Relaxed structures from a DFT study of interstitial H in amorphous In-Ga-Zn oxide (In:Ga:Zn = 1:3:6)

They can include metastable forms and reference structures, such as a clean host or a free molecule. Learned potentials proposed many of the starting structures, and made any amorphous part.

A periodic cell (Ga21HIn7O84Zn42, charge +1), relaxed in HSE06:
155
Lattice="12.3624 0 0 0 12.3624 0 0 0 12.3624" pbc="T T T"
Zn 10.526 8.32 0.099
O 4.184 10.753 0.089
Zn 11.303 3.085 0.237
Ga 6.585 3.905 0.486
In 2.852 8.184 0.491
Ga 5.555 9.628 0.732
Zn 10.685 12.224 0.702
O 7.401 2.3 0.847
O 8.692 8.472 0.767
Ga 1.206 0.871 0.939
O 7.385 5.494 0.946
Zn 8.417 10.423 1.009
O 6.631 11.128 1.029
Zn 6.184 0.738 1.11
O 0.092 11.762 1.129
O 2.463 3.616 1.184
Zn 3.474 5.285 1.24
Zn 9.974 5.498 1.305
O 9.928 3.581 1.447
O 12.071 5.475 1.423
O 2.876 0.685 1.619
O 0.149 2.176 1.741
O 5.151 4.268 1.685
O 11.665 8.697 1.705
O 2.084 9.886 1.704
Ga 3.339 11.274 1.655
Ga 0.409 7.142 1.817
O 4.502 8.566 1.785
O 9.294 0.413 1.926
Ga 8.871 2.249 1.994
O 2.358 6.68 2.033
Ga 0.319 10.197 2.055
Zn 3.838 2.473 2.197
Zn 0.872 4.168 2.208
Ga 6.226 5.561 2.612
Zn 8.507 7.934 2.623
O 5.504 1.409 2.873
O 9.65 6.369 3.069
O 6.744 7.265 3.072
O 8.663 9.892 3.176
O 4.353 11.079 3.178
O 7.313 4.365 3.529
Ga 0.031 2.001 3.618
Zn 4.102 9.188 3.626
O 0.386 7.112 3.714
O 8.506 2.05 3.83
O 12.212 10.406 3.835
In 9.052 0.011 3.93
O 0.32 3.764 4.031
Zn 2.336 6.749 3.982
Ga 5.163 0.044 4.136
Zn 6.627 2.615 4.056
O 3.585 2.982 4.122
O 1.286 0.776 4.193
O 5.023 5.766 4.244
Zn 10.312 9.622 4.209
Ga 8.605 5.398 4.28
O 10.957 1.293 4.479
Zn 7.209 10.006 4.477
Zn 11.143 6.404 4.55
O 6.954 11.959 4.614
O 2.639 8.53 4.769
Zn 0.448 8.783 4.755
Ga 6.133 7.168 4.92
O 5.606 9.001 4.944
Ga 2.714 1.581 5.044
Ga 4.007 4.476 5.094
Zn 12.058 11.999 5.064
Zn 9.773 2.679 5.28
O 9.92 4.625 5.293
O 2.504 5.449 5.339
O 10.052 11.244 5.284
O 7.872 6.636 5.404
O 10.768 8.19 5.375
O 4.113 0.523 5.576
O 6.619 2.291 5.972
In 0.893 4.356 5.966
H 8.235 8.56 6.196
O 1.806 2.519 6.347
O 7.874 9.44 6.383
Zn 7.141 0.473 6.459
O 11.993 5.948 6.478
Ga 2.538 8.646 6.614
O 0.722 9.104 6.723
O 4.471 4.22 6.941
O 5.869 7.183 6.889
Zn 9.367 10.612 7.023
O 12.338 12.098 7.024
In 5.635 9.414 7.131
O 9.711 2.499 7.21
Zn 10.328 5.135 7.152
Zn 7.685 6.454 7.318
O 3.577 9.952 7.313
Ga 6.025 3.257 7.375
In 11.204 7.885 7.42
O 5.989 11.517 7.451
Zn 4.382 6.187 7.633
O 8.66 12.332 7.581
Zn 1.1 1.203 7.661
O 2.769 7.19 7.689
Zn 4.43 0.307 7.846
Zn 10.516 0.801 7.899
Ga 0.198 10.5 7.903
O 9.466 6.793 7.964
O 7.395 4.416 8.076
O 10.81 9.854 8.135
Zn 2.869 3.259 8.209
O 1.246 4.394 8.183
Zn 1.211 6.3 8.294
O 2.848 1.325 8.458
Ga 8.901 3.308 8.621
O 5.585 2.067 8.683
O 12.064 1.867 8.835
Zn 7.337 11.505 8.861
O 10.266 4.497 9.065
O 12.189 7.192 9.213
O 5.42 9.008 9.189
Zn 12.101 3.732 9.317
In 3.335 10.026 9.428
O 1.217 10.241 9.371
O 4.976 5.875 9.464
O 8.394 9.993 9.488
O 10.575 12.129 9.669
Zn 6.845 5.31 9.788
O 4.128 11.863 9.777
Zn 9.807 6.335 9.941
O 8.209 2.45 10.076
Zn 7.16 8.701 10.066
Ga 10.1 10.352 10.098
O 3.167 3.429 10.306
O 7.861 6.804 10.322
Zn 3.222 1.165 10.418
Ga 6.313 1.989 10.376
O 7.031 0.154 10.499
Zn 12.12 0.869 10.477
Zn 4.681 7.589 10.532
Zn 0.605 8.602 10.459
Ga 4.309 4.739 10.766
O 2.975 8.535 10.8
In 9.037 0.674 10.884
O 11.194 9.243 10.964
O 6.053 3.93 11.057
O 0.08 4.021 11.268
Zn 5.32 11.832 11.291
O 1.454 1.253 11.483
O 5.097 1.424 11.749
Zn 1.822 3.281 11.707
Zn 12.246 5.893 11.736
O 10.756 1.421 11.82
O 6.116 8.435 11.794
O 3.945 6.086 11.93
O 10.331 6.377 11.852
O 9.451 11.213 11.924
O 0.901 7.482 12.243
Zn 7.557 7.117 12.279

A periodic cell (Ga21HIn7O84Zn42, charge +1), relaxed in r2SCAN:
155
Lattice="12.3624 0 0 0 12.3624 0 0 0 12.3624" pbc="T T T"
Zn 10.483 8.3 0.106
O 4.202 10.83 0.121
Zn 11.281 3.207 0.341
Ga 6.589 3.816 0.424
In 2.87 8.136 0.52
Ga 5.577 9.7 0.726
Zn 10.663 12.239 0.744
O 8.655 8.394 0.798
O 7.564 2.325 0.896
O 7.433 5.439 0.896
Ga 1.172 0.902 0.975
O 2.524 3.602 1.111
Zn 9.467 5.505 1.094
Zn 8.456 10.358 1.127
O 0.077 11.779 1.145
Zn 6.343 0.71 1.174
Zn 3.505 5.286 1.24
O 6.688 11.106 1.216
O 2.871 0.715 1.554
O 5.176 4.219 1.625
O 11.615 8.676 1.738
O 2.061 9.873 1.704
Ga 3.296 11.294 1.667
O 0.152 2.233 1.774
O 10.032 3.681 1.788
O 12.024 5.431 1.781
Ga 0.361 7.12 1.83
O 4.529 8.582 1.76
O 9.343 0.436 2.018
Ga 0.282 10.181 2.027
Ga 8.93 2.265 2.126
Zn 3.923 2.432 2.113
O 2.309 6.625 2.106
Zn 1.038 4.141 2.173
Ga 6.186 5.488 2.628
Zn 8.488 7.909 2.675
O 5.534 1.395 2.893
O 9.47 6.22 3.04
O 6.737 7.174 3.113
O 8.779 9.843 3.203
O 4.239 11.129 3.223
Zn 10.928 4.865 3.38
O 7.242 4.331 3.604
Zn 4.192 9.223 3.582
Ga 0.001 1.998 3.652
O 12.234 10.407 3.844
O 8.475 2.013 3.925
O 0.364 7.321 3.858
O 3.482 2.986 4.029
O 0.168 3.829 4.027
Zn 2.455 6.697 4.003
In 9.059 12.319 3.999
O 1.26 0.734 4.094
Zn 6.593 2.583 4.108
O 4.834 5.745 4.092
Ga 5.183 0.021 4.159
H 11.867 7.173 4.303
Zn 10.426 9.512 4.296
Ga 8.428 5.468 4.438
O 10.94 1.308 4.545
Zn 7.397 9.965 4.583
O 6.963 11.927 4.648
O 2.753 8.489 4.75
Zn 0.881 9.078 4.763
O 5.711 9.108 4.793
Ga 5.891 7.193 4.904
Ga 2.683 1.545 4.974
Ga 3.946 4.43 5.076
Zn 12.01 12.004 5.087
O 9.855 4.583 5.252
O 10.08 11.174 5.343
Zn 9.64 2.623 5.398
O 2.457 5.441 5.403
O 10.39 8.091 5.537
O 4.104 0.56 5.573
O 7.486 6.484 5.636
O 6.601 2.236 6.009
In 0.833 4.362 6.046
O 1.663 2.474 6.199
Zn 7.148 0.436 6.482
O 4.851 7.457 6.484
Zn 8.649 7.749 6.515
O 7.764 9.468 6.521
Ga 2.876 8.35 6.631
O 0.82 9.037 6.73
O 12.063 5.909 6.792
O 4.44 4.17 6.92
In 5.638 9.508 7.039
O 12.336 12.084 7.018
Zn 10.239 5.218 7.117
Zn 9.351 10.524 7.091
O 9.726 2.467 7.28
O 3.537 9.943 7.254
Ga 6.01 3.223 7.399
In 11.432 7.871 7.399
O 5.927 11.606 7.514
Zn 0.968 1.304 7.576
O 8.659 12.288 7.597
Zn 4.264 6.071 7.667
Zn 4.409 0.402 7.871
Ga 0.3 10.491 7.872
Zn 10.457 0.75 7.961
O 9.624 6.918 7.984
O 2.643 7.117 7.953
O 7.379 4.263 8.112
O 1.239 4.228 8.249
O 10.906 9.838 8.194
O 2.724 1.308 8.393
Zn 2.933 3.243 8.378
Zn 1.12 6.133 8.447
O 5.435 2.089 8.734
Ga 8.88 3.283 8.677
O 12.001 1.851 8.878
Zn 7.32 11.494 8.887
O 10.211 4.529 9.083
O 5.428 9.01 9.129
Zn 12.007 3.723 9.349
In 3.368 9.964 9.348
O 5.027 5.97 9.441
O 1.255 10.331 9.405
Zn 6.928 5.473 9.512
O 8.448 10.01 9.5
O 12.246 7.056 9.572
O 3.999 11.872 9.809
O 10.495 12.15 9.768
Zn 9.772 6.386 9.915
Zn 7.171 8.733 10.014
O 8.185 2.387 10.12
Ga 10.172 10.325 10.09
Zn 2.587 0.695 10.215
O 3.18 3.622 10.317
O 7.864 6.871 10.344
Ga 6.278 2.045 10.388
O 6.907 0.124 10.5
Zn 4.674 7.656 10.508
Zn 0.704 8.668 10.519
Zn 11.913 0.95 10.562
Ga 4.408 4.839 10.785
O 2.917 8.563 10.824
In 8.908 0.627 11.02
O 6.108 3.999 11.003
O 11.275 9.289 11.062
O 0.044 4.073 11.33
Zn 5.143 12.065 11.347
Zn 12.22 6.038 11.402
O 1.303 1.282 11.486
Zn 1.832 3.328 11.627
O 6.095 8.516 11.758
O 10.309 6.337 11.879
O 10.626 1.532 11.951
O 5.323 1.572 11.989
O 4.036 6.183 11.99
O 9.428 11.185 12.028
Zn 7.421 7.142 12.266
O 0.902 7.409 12.349

A periodic cell (Ga21HIn7O84Zn42, charge +1), relaxed in HSE06:
155
Lattice="12.3624 0 0 0 12.3624 0 0 0 12.3624" pbc="T T T"
Zn 10.488 8.306 0.104
O 4.205 10.839 0.113
Zn 11.274 3.189 0.336
Ga 6.593 3.834 0.436
In 2.861 8.148 0.518
Ga 5.567 9.702 0.712
O 8.66 8.392 0.797
Zn 10.649 12.255 0.761
O 7.551 2.346 0.925
O 7.44 5.446 0.894
Ga 1.165 0.897 0.984
O 2.523 3.61 1.123
Zn 9.469 5.505 1.096
Zn 8.441 10.351 1.123
Zn 6.34 0.719 1.18
Zn 3.501 5.296 1.238
O 6.677 11.104 1.197
O 0.064 11.787 1.163
O 2.862 0.712 1.557
O 5.178 4.241 1.628
O 4.514 8.596 1.744
O 11.633 8.685 1.729
O 2.06 9.887 1.685
Ga 3.303 11.297 1.655
O 0.155 2.234 1.778
O 10.034 3.682 1.784
O 12.027 5.445 1.788
Ga 0.366 7.128 1.822
O 9.342 0.462 2.041
Ga 0.29 10.189 2.03
Ga 8.921 2.284 2.142
Zn 3.909 2.436 2.134
O 2.305 6.637 2.102
Zn 1.025 4.143 2.172
Ga 6.184 5.484 2.644
Zn 8.472 7.903 2.669
O 5.529 1.398 2.899
O 9.463 6.218 3.044
O 6.723 7.17 3.112
O 8.766 9.826 3.206
O 4.246 11.132 3.208
Zn 10.93 4.875 3.38
O 7.247 4.33 3.607
Zn 4.204 9.231 3.578
Ga 0.003 2.009 3.656
O 12.248 10.405 3.845
O 8.481 2.025 3.942
O 0.366 7.34 3.853
O 0.166 3.833 4.033
Zn 2.424 6.706 4.004
In 9.05 12.343 4.004
O 1.26 0.75 4.093
Zn 6.596 2.581 4.12
O 3.491 2.985 4.052
O 4.853 5.734 4.118
Ga 5.175 0.023 4.153
H 11.882 7.188 4.309
Zn 10.427 9.526 4.274
Ga 8.43 5.465 4.437
O 10.946 1.322 4.55
Zn 7.39 9.976 4.587
O 6.961 11.936 4.638
O 2.764 8.486 4.752
Zn 0.897 9.086 4.775
O 5.711 9.101 4.8
Ga 5.899 7.19 4.909
Ga 2.68 1.548 4.982
Ga 3.947 4.434 5.088
Zn 12.012 12.012 5.079
O 9.854 4.59 5.257
O 10.075 11.19 5.312
Zn 9.661 2.634 5.41
O 2.449 5.429 5.382
O 10.399 8.114 5.532
O 4.091 0.549 5.559
O 7.497 6.489 5.625
O 6.576 2.231 6.019
In 0.842 4.362 6.046
O 1.647 2.472 6.197
Zn 7.13 0.43 6.48
O 4.862 7.459 6.489
Zn 8.66 7.753 6.501
O 7.761 9.466 6.523
Ga 2.916 8.329 6.621
O 0.817 9.025 6.734
O 12.07 5.908 6.78
O 4.44 4.173 6.928
In 5.643 9.506 7.043
O 12.357 12.067 7.008
Zn 10.247 5.226 7.123
Zn 9.358 10.528 7.057
O 9.709 2.463 7.293
O 3.544 9.921 7.261
Ga 6.001 3.218 7.409
In 11.436 7.871 7.372
O 5.923 11.595 7.513
Zn 0.963 1.297 7.576
O 8.66 12.28 7.576
Zn 4.284 6.072 7.678
Zn 4.412 0.397 7.899
O 2.649 7.1 7.931
Ga 0.309 10.478 7.861
Zn 10.446 0.753 7.97
O 9.644 6.932 7.973
O 7.369 4.248 8.129
O 1.225 4.226 8.242
O 10.91 9.837 8.178
O 2.716 1.308 8.403
Zn 2.911 3.24 8.4
Zn 1.121 6.135 8.431
O 5.443 2.084 8.746
Ga 8.872 3.28 8.687
O 11.997 1.84 8.882
Zn 7.336 11.485 8.871
O 10.202 4.527 9.077
O 5.43 9.004 9.121
In 3.368 9.947 9.341
Zn 12 3.715 9.351
O 1.26 10.315 9.392
Zn 6.918 5.457 9.532
O 5.028 5.967 9.455
O 8.449 10.005 9.508
O 12.255 7.046 9.569
O 3.985 11.85 9.804
O 10.485 12.141 9.767
Zn 9.776 6.391 9.908
Zn 7.172 8.723 10.005
Ga 10.179 10.312 10.049
O 8.195 2.377 10.133
Zn 2.579 0.676 10.216
O 3.172 3.635 10.327
O 7.869 6.863 10.336
Ga 6.294 2.037 10.394
O 6.925 0.118 10.482
Zn 4.679 7.655 10.522
Zn 0.69 8.665 10.511
Zn 11.906 0.945 10.565
Ga 4.408 4.838 10.793
O 2.932 8.572 10.83
In 8.911 0.602 11.015
O 6.101 3.993 11.02
O 11.261 9.29 11.045
O 0.044 4.067 11.332
Zn 5.159 12.051 11.32
Zn 12.219 6.037 11.402
O 1.301 1.268 11.494
Zn 1.83 3.318 11.64
O 6.099 8.516 11.756
O 10.616 1.524 11.943
O 10.313 6.342 11.878
O 5.342 1.547 11.976
O 4.027 6.18 11.987
O 9.424 11.2 12.051
Zn 7.434 7.146 12.257
O 0.909 7.414 12.345

A periodic cell (Ga21HIn7O84Zn42, charge +1), relaxed in r2SCAN:
155
Lattice="12.3624 0 0 0 12.3624 0 0 0 12.3624" pbc="T T T"
Zn 10.49 8.301 0.099
O 4.172 10.701 0.137
Zn 11.314 3.187 0.301
Ga 6.612 3.909 0.478
In 2.884 8.118 0.515
O 8.639 8.44 0.72
Ga 5.556 9.612 0.809
Zn 10.709 12.238 0.752
O 7.401 2.277 0.865
O 7.495 5.492 0.867
Ga 1.205 0.873 0.951
Zn 8.419 10.4 0.994
Zn 6.167 0.719 1.108
O 2.572 3.571 1.093
Zn 9.566 5.431 1.078
O 6.642 11.11 1.096
Zn 3.542 5.276 1.181
O 0.1 11.755 1.216
O 2.866 0.64 1.645
O 9.932 3.575 1.571
O 12.023 5.369 1.615
O 5.199 4.311 1.701
O 11.642 8.641 1.716
O 2.059 9.815 1.72
Ga 3.3 11.219 1.694
O 0.189 2.22 1.756
Ga 0.387 7.076 1.792
O 4.528 8.479 1.831
O 9.271 0.373 1.936
Ga 8.85 2.215 2.042
Zn 1.042 4.114 2.111
O 2.346 6.582 2.063
Ga 0.296 10.143 2.109
Zn 3.853 2.4 2.161
Zn 8.494 7.904 2.582
Ga 6.208 5.531 2.708
O 5.481 1.376 2.88
O 9.593 6.268 2.929
O 6.793 7.192 3.18
O 8.666 9.826 3.235
O 4.331 11 3.204
O 7.362 4.291 3.472
Ga 12.347 2.026 3.619
Zn 11.319 5.413 3.564
Zn 4.118 9.095 3.67
O 0.266 6.959 3.778
O 8.457 1.97 3.874
O 12.181 10.306 3.901
In 8.991 12.274 3.937
O 0.265 3.848 4.013
Zn 2.269 6.697 3.999
Zn 6.596 2.591 4.068
O 3.478 2.97 4.063
Ga 5.141 12.35 4.142
O 1.228 0.775 4.165
Ga 8.629 5.363 4.25
O 5.072 5.673 4.344
Zn 10.278 9.553 4.327
O 10.931 1.292 4.477
Zn 7.227 9.908 4.594
O 6.914 11.881 4.637
O 2.572 8.482 4.753
Zn 0.286 8.617 4.814
Ga 2.68 1.531 5.02
O 5.594 8.893 4.987
Ga 3.98 4.396 5.103
Ga 6.172 7.064 5.095
Zn 12.014 11.981 5.058
O 10.043 4.568 5.159
Zn 9.696 2.611 5.314
O 10.041 11.227 5.341
O 2.508 5.437 5.394
O 7.888 6.426 5.515
O 4.077 0.496 5.562
O 10.646 8.184 5.64
H 11.742 6.457 5.745
O 6.529 2.252 5.965
In 0.905 4.319 6.022
O 1.788 2.478 6.342
Zn 8.815 7.829 6.423
Zn 7.103 0.457 6.455
O 7.813 9.469 6.486
O 11.998 5.977 6.56
Ga 2.526 8.676 6.587
O 0.689 9.087 6.771
O 4.399 4.15 6.965
O 5.832 7.143 7.006
O 12.339 12.145 7.008
Zn 10.104 5.17 7.063
Zn 9.305 10.625 7.1
O 9.696 2.607 7.231
In 5.684 9.421 7.164
O 3.586 9.965 7.277
Ga 6.011 3.235 7.404
Zn 4.253 6.126 7.527
O 5.967 11.566 7.513
O 8.655 0.042 7.596
Zn 1.093 1.217 7.709
O 2.741 7.244 7.71
In 11.406 7.91 7.745
Zn 4.437 0.356 7.935
Zn 10.461 0.885 7.946
Ga 0.198 10.579 7.91
O 7.349 4.37 8.016
O 9.597 6.885 7.964
O 1.206 4.384 8.194
O 10.829 9.905 8.223
Zn 2.898 3.263 8.27
O 2.82 1.337 8.534
Zn 1.429 6.232 8.552
Zn 6.812 6.19 8.582
O 5.562 2.027 8.715
Ga 8.794 3.366 8.66
O 12.028 1.913 8.842
Zn 7.33 11.616 8.903
O 10.189 4.567 9.051
O 5.378 9.064 9.238
Zn 11.991 3.772 9.32
O 4.948 5.959 9.364
In 3.34 10.037 9.4
O 1.22 10.294 9.374
O 0.032 7.079 9.489
O 8.421 10.102 9.515
O 10.594 12.185 9.718
O 4.119 11.865 9.825
Zn 9.552 6.286 9.935
O 8.206 2.426 10.104
O 7.719 6.942 10.147
Zn 7.14 8.88 10.119
Ga 10.149 10.392 10.146
O 3.203 3.558 10.266
Ga 6.28 2.024 10.432
Zn 12.104 0.941 10.51
Zn 3.241 1.161 10.504
Zn 4.654 7.609 10.497
O 7.008 0.168 10.597
Zn 0.735 8.699 10.584
Ga 4.493 4.784 10.698
O 2.881 8.548 10.805
In 9.036 0.705 10.962
O 11.237 9.21 10.973
O 6.037 3.839 11.112
O 0.06 4.091 11.271
Zn 5.304 11.794 11.338
Zn 12.173 6.034 11.412
O 1.442 1.298 11.499
Zn 1.837 3.351 11.611
O 5.009 1.38 11.791
O 10.258 6.347 11.802
O 6.075 8.48 11.799
O 10.771 1.477 11.906
O 4.03 6.129 11.902
O 9.502 11.202 11.958
Zn 7.442 7.095 12.139
O 0.901 7.397 12.303

A periodic cell (Ga21HIn7O84Zn42, charge +1), relaxed in HSE06:
155
Lattice="12.3624 0 0 0 12.3624 0 0 0 12.3624" pbc="T T T"
Zn 10.499 8.299 0.1
O 4.171 10.713 0.131
Zn 11.311 3.171 0.295
Ga 6.613 3.919 0.485
In 2.87 8.135 0.518
O 8.645 8.438 0.719
Ga 5.543 9.615 0.793
Zn 10.695 12.247 0.756
O 7.396 2.292 0.884
O 7.507 5.489 0.854
Ga 1.197 0.867 0.957
Zn 8.402 10.389 0.967
Zn 6.168 0.728 1.105
O 2.567 3.583 1.106
Zn 9.556 5.426 1.08
O 6.633 11.108 1.069
Zn 3.537 5.287 1.178
O 0.087 11.759 1.222
O 2.855 0.635 1.646
O 9.932 3.57 1.561
O 12.031 5.381 1.615
O 5.203 4.334 1.702
O 11.662 8.643 1.71
O 2.053 9.831 1.707
Ga 3.304 11.22 1.687
O 0.191 2.219 1.759
Ga 0.395 7.082 1.794
O 4.509 8.5 1.819
O 9.272 0.386 1.954
Ga 8.848 2.224 2.048
Zn 1.031 4.114 2.119
O 2.342 6.6 2.059
Ga 0.297 10.15 2.108
Zn 3.837 2.398 2.175
Zn 8.472 7.899 2.58
Ga 6.197 5.522 2.735
O 5.479 1.376 2.878
O 9.585 6.265 2.929
O 6.772 7.185 3.177
O 8.659 9.802 3.247
O 4.336 11.005 3.191
O 7.362 4.293 3.484
Ga 12.349 2.03 3.621
Zn 11.317 5.427 3.561
Zn 4.127 9.108 3.675
O 0.263 6.968 3.78
O 8.466 1.978 3.879
O 12.181 10.306 3.896
In 8.986 12.293 3.94
O 0.257 3.846 4.019
Zn 2.258 6.709 3.998
Zn 6.603 2.584 4.074
O 3.492 2.963 4.079
Ga 5.14 12.351 4.132
O 1.23 0.786 4.161
Ga 8.628 5.367 4.25
Zn 10.279 9.568 4.32
O 5.08 5.664 4.37
O 10.937 1.302 4.48
Zn 7.232 9.918 4.609
O 6.916 11.891 4.628
O 2.579 8.484 4.756
Zn 0.286 8.627 4.82
Ga 2.68 1.528 5.022
O 5.599 8.891 4.997
Ga 3.979 4.393 5.115
Ga 6.173 7.067 5.101
Zn 12.019 11.988 5.056
O 10.036 4.578 5.162
Zn 9.713 2.623 5.319
O 10.035 11.245 5.322
O 2.497 5.418 5.362
O 4.068 0.482 5.541
O 7.892 6.446 5.498
O 10.655 8.206 5.648
H 11.774 6.457 5.743
O 6.51 2.245 5.97
In 0.915 4.314 6.016
O 1.781 2.475 6.333
Zn 8.822 7.833 6.42
Zn 7.087 0.448 6.456
O 7.813 9.47 6.496
O 12.009 5.968 6.552
Ga 2.529 8.659 6.588
O 0.698 9.075 6.776
O 4.397 4.15 6.971
O 5.846 7.144 7.01
O 0.007 12.126 7.002
Zn 10.115 5.183 7.063
Zn 9.315 10.629 7.085
O 9.686 2.6 7.238
In 5.687 9.415 7.169
O 3.592 9.929 7.293
Ga 6.005 3.23 7.406
Zn 4.273 6.131 7.542
O 5.961 11.556 7.516
O 8.652 0.035 7.585
Zn 1.09 1.221 7.703
O 2.732 7.207 7.678
In 11.403 7.921 7.737
Ga 0.21 10.567 7.907
Zn 4.441 0.353 7.959
Zn 10.45 0.888 7.954
O 7.345 4.357 8.017
O 9.611 6.893 7.958
O 1.196 4.375 8.18
O 10.839 9.908 8.218
Zn 2.893 3.264 8.286
O 2.816 1.34 8.539
Zn 1.405 6.226 8.531
Zn 6.816 6.176 8.591
O 5.565 2.028 8.721
Ga 8.791 3.365 8.661
O 12.027 1.903 8.845
Zn 7.341 11.609 8.894
O 10.185 4.564 9.04
O 5.385 9.062 9.235
Zn 11.989 3.765 9.317
O 4.959 5.958 9.376
In 3.343 10.02 9.403
O 1.232 10.279 9.366
O 0.024 7.091 9.467
O 8.423 10.101 9.525
O 10.581 12.185 9.719
O 4.103 11.848 9.823
Zn 9.566 6.286 9.933
O 8.211 2.422 10.104
O 7.733 6.938 10.144
Zn 7.145 8.865 10.107
Ga 10.145 10.396 10.144
O 3.198 3.575 10.272
Ga 6.285 2.022 10.433
Zn 12.098 0.942 10.513
Zn 3.23 1.141 10.504
Zn 4.661 7.607 10.514
O 7.019 0.172 10.585
Zn 0.722 8.696 10.576
Ga 4.498 4.782 10.702
O 2.897 8.553 10.818
In 9.036 0.7 10.952
O 11.23 9.224 10.977
O 6.029 3.827 11.126
O 0.063 4.084 11.27
Zn 5.308 11.793 11.32
Zn 12.176 6.021 11.444
O 1.44 1.294 11.51
Zn 1.842 3.346 11.621
O 5.019 1.367 11.782
O 10.265 6.347 11.803
O 6.083 8.482 11.8
O 10.76 1.47 11.898
O 4.028 6.122 11.898
O 9.495 11.215 11.959
Zn 7.451 7.096 12.136
O 0.906 7.4 12.299

A periodic cell (Ga21HIn7O84Zn42, charge -1), relaxed in r2SCAN:
155
Lattice="12.3624 0 0 0 12.3624 0 0 0 12.3624" pbc="T T T"
Zn 11.26 3.097 0.111
Zn 10.476 8.329 0.089
O 4.291 10.822 0.173
Ga 6.529 3.81 0.435
In 2.907 8.131 0.478
Ga 5.617 9.612 0.75
O 7.326 2.178 0.81
O 8.68 8.331 0.829
Zn 10.648 12.222 0.791
Ga 1.186 0.954 0.95
O 7.271 5.424 0.962
O 2.397 3.599 1.111
O 9.829 3.628 1.218
Zn 3.437 5.23 1.175
Zn 8.552 10.299 1.187
O 0.09 11.818 1.169
O 6.746 10.964 1.312
Zn 9.964 5.531 1.365
Zn 6.548 0.481 1.492
O 12.019 5.526 1.452
O 2.869 0.736 1.591
O 5.076 4.133 1.622
O 2.092 9.896 1.639
O 0.07 2.224 1.724
O 11.656 8.723 1.677
Ga 3.32 11.32 1.668
Ga 0.408 7.172 1.827
O 4.524 8.546 1.77
Ga 8.874 2.279 1.895
O 9.214 0.404 1.989
O 2.331 6.627 2.014
Ga 0.329 10.213 2.02
Zn 0.836 4.18 2.142
Zn 3.884 2.448 2.151
Ga 6.096 5.53 2.562
Zn 8.473 7.844 2.703
O 5.499 1.344 2.915
O 6.688 7.211 3.064
O 9.549 6.245 3.216
O 8.814 9.748 3.195
O 4.2 11.132 3.254
Ga 0.003 2.056 3.614
Zn 4.168 9.223 3.58
O 8.51 2.252 3.68
O 7.046 4.411 3.665
O 0.374 7.204 3.745
O 12.301 10.38 3.842
Zn 2.407 6.658 3.941
Zn 6.613 2.577 4.046
O 0.301 3.827 3.99
O 4.733 5.836 4.025
In 9.081 0.175 4.083
O 1.269 0.8 4.129
O 3.529 2.994 4.077
Ga 5.145 0.004 4.234
Zn 10.451 9.564 4.264
O 10.976 1.335 4.514
Ga 8.371 5.368 4.456
Zn 11.093 6.463 4.53
Zn 7.416 10.014 4.518
O 6.931 11.926 4.583
O 2.747 8.455 4.715
Zn 0.801 8.885 4.697
Ga 5.89 7.233 4.84
O 5.723 9.152 4.768
Ga 2.685 1.589 5.022
Ga 3.946 4.491 5.061
Zn 12.07 12.025 5.057
O 10.147 11.187 5.297
O 2.451 5.481 5.441
Zn 9.587 2.582 5.452
O 9.604 4.512 5.469
O 10.389 8.084 5.505
O 4.056 0.537 5.631
O 7.477 6.544 5.585
H 8.777 1.012 5.757
O 6.543 2.234 5.935
In 0.803 4.358 5.974
O 1.767 2.517 6.334
O 11.81 5.88 6.36
O 4.869 7.483 6.437
Zn 7.294 0.468 6.484
Zn 8.625 7.763 6.535
O 7.812 9.505 6.476
Ga 2.906 8.338 6.584
O 0.833 8.928 6.673
O 4.476 4.22 6.902
In 5.675 9.532 7.003
Zn 9.364 10.617 7.02
O 0.121 12.032 6.987
Zn 10.103 5.159 7.204
O 3.561 9.932 7.221
Ga 6.042 3.231 7.336
O 9.882 2.497 7.396
In 11.468 7.774 7.428
O 6.011 11.623 7.449
Zn 1.122 1.183 7.675
Zn 4.377 6.107 7.651
Ga 0.337 10.404 7.794
O 8.716 12.273 7.839
Zn 4.46 0.395 7.856
Zn 10.536 0.756 8.025
O 9.604 6.931 7.999
O 2.755 7.154 7.985
O 7.425 4.226 8.114
O 10.913 9.797 8.083
Zn 2.836 3.307 8.192
O 1.128 4.348 8.157
O 2.849 1.392 8.491
O 5.577 2.03 8.632
Zn 1.321 6.166 8.607
Ga 8.904 3.234 8.737
O 12.113 1.798 8.903
Zn 7.266 11.431 8.93
O 10.197 4.542 9.148
O 5.519 9.005 9.085
Zn 11.985 3.682 9.287
In 3.371 9.979 9.319
O 1.245 10.164 9.342
O 5.106 5.968 9.428
O 12.238 7.077 9.377
Zn 6.987 5.415 9.533
O 8.457 9.983 9.534
O 4.102 11.821 9.739
O 10.678 12.03 9.756
Ga 10.236 10.227 9.925
Zn 9.837 6.399 9.957
Zn 7.224 8.666 10.027
O 8.217 2.319 10.16
O 3.095 3.744 10.182
Ga 6.29 1.994 10.334
Zn 3.217 1.164 10.404
O 7.902 6.82 10.363
Zn 12.134 0.792 10.546
Zn 4.756 7.658 10.48
Zn 0.685 8.591 10.496
O 6.943 0.097 10.585
Ga 4.425 4.821 10.73
O 3.043 8.562 10.803
In 9.007 0.488 10.909
O 6.107 3.95 10.988
O 11.244 9.191 10.967
O 0.062 4.045 11.227
Zn 5.206 11.971 11.342
O 1.449 1.288 11.481
O 4.856 1.563 11.496
Zn 1.843 3.325 11.596
Zn 12.223 5.926 11.691
O 10.72 1.37 11.845
O 6.152 8.458 11.772
O 10.325 6.385 11.883
O 4.046 6.136 11.957
O 9.461 11.13 12.07
O 0.94 7.47 12.246
Zn 7.515 7.044 12.293
